Relaxed surfaces of GaNi9Co6 (R-3m)

Miller indices refer to the conventional cell with roughly a = 9.9 Å, c = 6.1 Å. A slab's termination, or an adsorbate's site, needn't be the most stable one. Unless it was free, the lattice is the bulk crystal's, which may come from another functional.

A (0001) slab (36 Co, 6 Ga and 54 Ni atoms, net moment 100.8 μB), relaxed in r2SCAN:
96
Lattice="9.9 0 0 4.95 8.5736 0 0 0 24.1777" pbc="T T F"
Ga 4.95 2.858 6.838
Ni 1.238 0.715 7.039
Ni 8.662 0.715 7.039
Ni 9.9 2.855 7.049
Ni 4.95 7.144 7.039
Ni 7.422 7.146 7.049
Ni 12.378 7.146 7.049
Co 3.693 0.691 7.087
Co 6.207 0.691 7.087
Co 2.445 2.853 7.087
Co 7.455 2.853 7.087
Co 3.702 5.03 7.087
Co 6.198 5.03 7.087
Ni 8.66 5 7.064
Ni 11.14 5 7.064
Ni 9.9 7.148 7.064
Co 8.65 2.19 9.03
Co 11.15 2.19 9.03
Ni 7.439 4.295 9.048
Ni 12.361 4.295 9.048
Co 6.222 6.396 9.03
Co 13.578 6.396 9.03
Co 7.472 8.561 9.03
Ni 9.9 8.557 9.048
Co 12.328 8.561 9.03
Ga 0 0 9.072
Ni 3.71 2.142 9.059
Ni 6.19 2.142 9.059
Ni 4.95 4.29 9.059
Ni 9.9 4.272 9.059
Ni 8.65 6.438 9.059
Ni 11.15 6.438 9.059
Ni 2.473 1.428 11.071
Ni 4.95 1.413 11.056
Ni 7.427 1.428 11.071
Ni 9.9 1.448 11.088
Co 8.643 3.536 11.081
Co 11.157 3.536 11.081
Ni 3.698 3.58 11.056
Ni 6.202 3.58 11.056
Ni 4.95 5.718 11.071
Co 7.384 5.717 11.081
Ga 9.9 5.716 11.088
Co 12.416 5.717 11.081
Ni 6.204 7.85 11.088
Ni 13.596 7.85 11.088
Co 8.641 7.894 11.081
Co 11.159 7.894 11.081
Ni 1.254 0.724 13.09
Co 3.691 0.68 13.096
Co 6.209 0.68 13.096
Ni 8.646 0.724 13.09
Co 2.434 2.857 13.096
Ga 4.95 2.858 13.09
Co 7.466 2.857 13.096
Ni 9.9 2.856 13.106
Co 3.693 5.038 13.096
Co 6.207 5.038 13.096
Ni 8.648 4.993 13.122
Ni 11.152 4.993 13.122
Ni 4.95 7.126 13.09
Ni 7.423 7.146 13.106
Ni 12.377 7.146 13.106
Ni 9.9 7.161 13.122
Ga 0 0 15.106
Co 2.522 0.013 15.147
Ni 4.95 0.016 15.129
Co 7.378 0.013 15.147
Ni 3.7 2.136 15.119
Ni 6.2 2.136 15.119
Co 1.272 2.177 15.147
Co 8.628 2.177 15.147
Ni 2.489 4.279 15.129
Ni 4.95 4.302 15.119
Ni 7.411 4.279 15.129
Ni 9.9 4.283 15.119
Co 3.7 6.383 15.147
Co 6.2 6.383 15.147
Ni 8.66 6.432 15.119
Ni 11.14 6.432 15.119
Ni 2.472 1.427 17.129
Ni 4.95 1.426 17.113
Ni 7.428 1.427 17.129
Ni 9.9 1.43 17.138
Co 8.652 3.544 17.091
Co 11.148 3.544 17.091
Ni 3.71 3.574 17.113
Ni 6.19 3.574 17.113
Ni 4.95 5.719 17.129
Co 7.395 5.721 17.091
Co 12.405 5.721 17.091
Ni 6.188 7.859 17.138
Co 8.643 7.883 17.091
Co 11.157 7.883 17.091
Ni 13.612 7.859 17.138
Ga 9.9 5.716 17.34

A (40-41) slab (36 Co, 6 Ga and 54 Ni atoms, net moment 101.1 μB), relaxed in r2SCAN:
96
Lattice="9.9 0 0 4.95 8.5928 0 0 0 24.1928" pbc="T T F"
Ga 4.95 8.567 6.836
Co 2.489 0.02 7.125
Co 7.411 0.02 7.125
Co 3.664 2.117 7.064
Co 6.236 2.117 7.064
Ni 8.667 2.166 7.062
Ni 11.133 2.166 7.062
Ni 2.48 4.287 7.068
Ni 4.95 4.274 7.063
Ni 7.42 4.287 7.068
Ni 9.9 4.304 7.063
Ni 3.692 6.408 7.072
Ni 6.208 6.408 7.072
Co 8.671 6.438 7.109
Co 11.129 6.438 7.109
Ni 4.95 0.013 7.17
Co 2.431 2.839 9.036
Co 7.469 2.839 9.036
Co 8.638 4.983 9.019
Co 11.162 4.983 9.019
Co 1.243 0.704 9.068
Ni 3.696 0.685 9.086
Ni 6.204 0.685 9.086
Co 8.657 0.704 9.068
Ga 4.95 2.831 9.073
Ni 9.9 2.86 9.079
Ni 3.703 5 9.067
Ni 6.197 5 9.067
Ni 7.421 7.134 9.066
Ni 9.9 7.143 9.065
Ni 12.379 7.134 9.066
Ni 4.95 7.158 9.059
Co 6.2 7.853 11.035
Co 13.6 7.853 11.035
Ni 2.467 1.416 11.085
Ni 4.95 1.404 11.121
Ni 7.433 1.416 11.085
Ni 9.9 1.427 11.062
Ni 8.645 3.548 11.08
Ni 11.155 3.548 11.08
Co 3.69 3.577 11.12
Co 6.21 3.577 11.12
Ni 4.95 5.714 11.058
Co 7.386 5.703 11.088
Ga 9.9 5.705 11.104
Co 12.414 5.703 11.088
Ni 8.645 7.868 11.109
Ni 11.155 7.868 11.109
Ni 1.255 2.145 13.113
Co 3.69 2.116 13.073
Co 6.21 2.116 13.073
Ni 8.645 2.145 13.113
Ni 2.467 4.277 13.108
Ni 4.95 4.289 13.071
Ni 7.433 4.277 13.108
Ni 9.9 4.266 13.13
Ni 6.205 6.418 13.083
Ni 13.595 6.418 13.083
Ga 4.95 8.582 13.089
Co 7.464 8.583 13.105
Ni 9.9 8.572 13.135
Co 12.336 8.583 13.105
Co 8.65 6.433 13.158
Co 11.15 6.433 13.158
Ni 3.703 0.693 15.126
Ni 6.197 0.693 15.126
Ni 9.9 2.834 15.114
Ga 4.95 2.862 15.12
Ni 3.696 5.009 15.107
Ni 6.204 5.009 15.107
Co 8.657 4.989 15.125
Co 11.143 4.989 15.125
Ni 4.95 7.143 15.128
Ni 9.9 7.128 15.134
Ni 7.429 7.152 15.127
Ni 12.371 7.152 15.127
Co 1.262 0.71 15.174
Co 8.638 0.71 15.174
Co 2.431 2.854 15.157
Co 7.469 2.854 15.157
Ni 4.95 5.681 17.023
Ni 2.48 1.407 17.125
Ni 4.95 1.42 17.129
Ni 7.42 1.407 17.125
Ni 9.9 1.389 17.13
Ni 8.667 3.527 17.131
Ni 11.133 3.527 17.131
Co 3.664 3.576 17.129
Co 6.236 3.576 17.129
Co 7.411 5.673 17.068
Co 12.389 5.673 17.068
Co 6.179 7.849 17.084
Co 13.621 7.849 17.084
Ni 8.642 7.878 17.121
Ni 11.158 7.878 17.121
Ga 9.9 5.72 17.356

A (11-20) slab (18 Co, 3 Ga and 27 Ni atoms, net moment 50.9 μB), relaxed in r2SCAN with the first 16 atoms held:
48
Lattice="6.0642 0 0 2.0304 5.7285 0 0 0 27.6176" pbc="T T F"
Ni 0 0 11.96
Ni 2.003 1.425 11.96
Ga 4.047 2.864 11.96
Ni 6.092 4.304 11.96
Ni 4.047 0.7 13.212
Co 6.1 2.137 13.218
Co 1.994 3.592 13.218
Ni 4.047 5.029 13.212
Co 0 0 14.395
Ni 2.024 1.432 14.435
Ni 6.071 4.296 14.435
Co 4.047 2.864 14.475
Co 4.011 0.728 15.652
Ni 6.064 2.164 15.658
Ni 2.03 3.564 15.658
Co 4.084 5.001 15.652
Ga 0 0 6.961
Ni 2.057 1.401 7.088
Ni 4.047 2.864 7.104
Ni 6.038 4.327 7.088
Co 4.046 0.742 8.242
Ni 6.086 2.156 8.212
Ni 2.009 3.572 8.212
Co 4.049 4.986 8.242
Co 0 0 9.538
Ni 2.022 1.431 9.503
Co 4.047 2.864 9.452
Ni 6.073 4.298 9.503
Ni 4.046 0.704 10.708
Co 6.096 2.136 10.695
Co 1.999 3.593 10.695
Ni 4.049 5.025 10.708
Ga 0 0 16.925
Ni 2.036 1.442 16.902
Ni 4.047 2.864 16.915
Ni 6.058 4.287 16.902
Co 3.996 0.72 18.137
Co 4.099 5.009 18.137
Ni 6.056 2.169 18.15
Ni 2.038 3.559 18.15
Ni 2.011 1.433 19.399
Ni 6.084 4.296 19.399
Co 0 0 19.504
Co 4.047 2.864 19.457
Ni 4.035 0.721 20.504
Co 6.044 2.14 20.498
Co 2.05 3.589 20.498
Ni 4.059 5.008 20.504

A (10-11) slab (18 Co, 3 Ga and 27 Ni atoms, net moment 51.2 μB), relaxed in r2SCAN with the first 16 atoms held:
48
Lattice="6.0642 0 0 -2.0169 5.7189 0 0 0 27.6487" pbc="T T F"
Ni 2.045 0.721 11.968
Ni 0 2.168 11.968
Co 4.047 3.542 11.982
Co 1.994 4.995 11.982
Ni 0 0 13.223
Ni 4.047 1.435 13.201
Ni 2.03 2.869 13.18
Ni 0.007 4.294 13.201
Ni 2.03 0.701 14.434
Ni -0.014 2.148 14.434
Co 4.084 3.593 14.421
Co 2.03 5.046 14.421
Ni 0.007 0.01 15.68
Co 4.084 1.416 15.68
Ga 2.03 2.869 15.68
Co -0.023 4.322 15.68
Ni 4.039 3.541 7.086
Ni 1.996 4.987 7.086
Co 2.014 0.737 7.168
Co 0.025 2.144 7.168
Ni 4.057 1.4 8.192
Ni 2.035 2.875 8.226
Ni -0.029 4.292 8.192
Ni 4.035 5.702 8.162
Co 2.046 0.73 9.478
Co 0.008 2.172 9.478
Ni 4.06 3.554 9.475
Ni 2.002 5.011 9.475
Co 4.016 1.461 10.717
Ni 2.027 2.864 10.716
Co 0.042 4.274 10.717
Ga 4.044 5.714 10.721
Ni 4.071 3.594 16.927
Ni 2.035 5.035 16.927
Co 2.04 0.681 16.951
Co -0.036 2.151 16.951
Ni 0.015 0.021 18.137
Ni 4.046 1.442 18.139
Ni 0.014 4.295 18.139
Ni 2.013 2.844 18.163
Co 2.025 0.744 19.446
Co 0.028 2.157 19.446
Ni 4.061 3.569 19.417
Ni 2.015 5.017 19.417
Co 4.046 1.447 20.51
Ni 2.067 2.92 20.543
Co 0.019 4.297 20.51
Ga 4.013 5.67 20.707
